Relaxed structures from a DFT study of the aqueous cleavage of the Si-Si bond of Si(SiH3)(OH)2-SiH3 (a cluster model of silicon) by two HF; 3 further explicit waters, its parts already together

They can include metastable forms and fragments. Learned potentials proposed many of the starting structures.

The reactants' complex (2 F, 16 H, 5 O and 3 Si atoms, singlet), relaxed in B3LYP-D4 in a continuum of water:
26
pbc="F F F"
O 0.592 0.505 1.495
Si -0.961 0.492 0.923
O -1.239 -0.832 -0.051
Si -2.322 0.387 2.84
Si -1.355 2.348 -0.474
F -0.233 -3.129 0.798
F 1.918 -2.951 0
O -0.239 -0.948 -2.577
O 2.136 -1.163 -1.674
O 2.536 1.092 -0.373
H 1.319 0.727 0.867
H -0.96 -1.719 0.293
H -3.757 0.363 2.45
H -2.029 -0.843 3.625
H -2.095 1.57 3.714
H -2.712 2.29 -1.08
H -1.243 3.609 0.307
H -0.349 2.385 -1.571
H 0.77 -3.059 0.435
H 2.061 -1.914 -0.961
H -0.401 -0.112 -3.042
H -0.718 -0.871 -1.713
H 2.339 -0.301 -1.194
H 1.197 -1.054 -2.095
H 3.437 1.25 -0.048
H 2.307 1.878 -0.897

The products' complex (2 F, 16 H, 5 O and 3 Si atoms, singlet), relaxed in B3LYP-D4 in a continuum of water:
26
pbc="F F F"
O -1.206 0.92 0.641
Si -0.834 1.408 -0.866
O 0.784 1.416 -1.127
Si -1.909 0.178 -2.537
Si -1.698 -2.397 0.775
F 2.317 -1.486 1.258
F -1.354 2.949 -0.989
O 0.862 0.555 2.319
O 2.02 -1.041 -1.1
O 2.247 2.42 0.826
H -0.483 0.762 1.307
H 1.373 1.866 -0.445
H -1.72 0.857 -3.845
H -1.334 -1.187 -2.608
H -3.361 0.087 -2.241
H -2.864 -1.753 0.124
H -1.529 -1.87 2.15
H -1.935 -3.862 0.845
H -0.475 -2.144 -0.021
H 1.583 -0.156 -1.184
H 0.71 0.496 3.275
H 1.366 -0.251 2.07
H 1.383 -1.675 -1.471
H 2.186 -1.314 0.259
H 2.043 3.342 1.049
H 1.828 1.879 1.535

An intermediate (2 F, 16 H, 5 O and 3 Si atoms, singlet), relaxed in B3LYP-D4 in a continuum of water:
26
pbc="F F F"
O 0.678 0.062 0.779
Si -0.65 0.624 -0.143
O -1.87 0.144 1.144
Si -1.577 -0.867 -1.709
Si -1.19 2.913 -0.009
F -2.175 -2.059 1.974
F 0.52 1.095 -1.44
O 2.616 -0.16 -2.483
O 0.285 -1.431 2.997
O 2.893 -0.653 -0.008
H 0.49 -0.442 1.617
H -1.913 0.723 1.921
H -0.51 -1.739 -2.279
H -2.648 -1.758 -1.184
H -2.161 -0.105 -2.85
H -1.959 3.325 -1.219
H -2.024 3.267 1.176
H 0.034 3.761 0.037
H -2.064 -1.079 1.578
H -0.569 -1.857 2.769
H 1.812 0.378 -2.292
H 3.266 0.458 -2.853
H 0.932 -2.153 3.014
H 2.979 -1.608 0.158
H 2.9 -0.509 -1.032
H 1.905 -0.332 0.337

An intermediate (2 F, 16 H, 5 O and 3 Si atoms, singlet), relaxed in B3LYP-D4 in a continuum of water:
26
pbc="F F F"
O 0.662 0.422 0.639
Si 0.245 0.835 -1.25
O -1.022 -0.289 -1.11
Si 2.375 0.072 -1.898
Si -0.166 3.076 -0.66
F -0.158 1.177 -2.909
F -2.454 -1.614 2.443
O 1.356 -2.085 1.194
O -1.345 0.911 2.277
O -1.3 -2.404 0.463
H 0.987 -0.505 0.844
H 0.491 -2.464 0.929
H 2.231 -1.04 -2.88
H 3.103 1.174 -2.588
H 3.241 -0.412 -0.789
H -1.563 3.446 -1.027
H 0.74 3.962 -1.444
H 0.027 3.399 0.779
H -1.785 0.053 2.455
H -1.542 -0.375 -1.924
H -2 -1.979 1.613
H 2.006 -2.472 0.586
H -1.748 -3.12 -0.016
H -1.08 1.25 3.146
H -1.222 -1.631 -0.17
H -0.077 0.612 1.296

An intermediate (2 F, 16 H, 5 O and 3 Si atoms, singlet), relaxed in B3LYP-D4 in a continuum of water:
26
pbc="F F F"
O 1.922 -0.049 -1.388
Si 0.582 0.918 -1.535
O -0.661 0.007 -1.017
Si 0.807 2.975 -0.446
Si -2.349 1.208 1.436
F 0.529 -3.765 -0.39
F 0.385 1.156 -3.127
O -1.147 -2.565 -1.55
O 0.419 -0.664 2.241
O 1.896 -1.828 0.564
H 2.789 0.259 -1.698
H -1.16 0.313 -0.154
H 1.078 2.722 0.99
H 1.946 3.718 -1.044
H -0.438 3.766 -0.595
H -2.991 2.396 0.744
H -3.605 0.489 1.895
H -1.967 1.879 2.743
H 1.391 -2.628 0.215
H -0.256 -3.241 -0.913
H -1.002 -1.594 -1.363
H -2.036 -2.776 -1.22
H 0.912 0.007 2.742
H -0.32 -0.165 1.806
H 1.286 -1.349 1.27
H 1.991 -1.187 -0.204
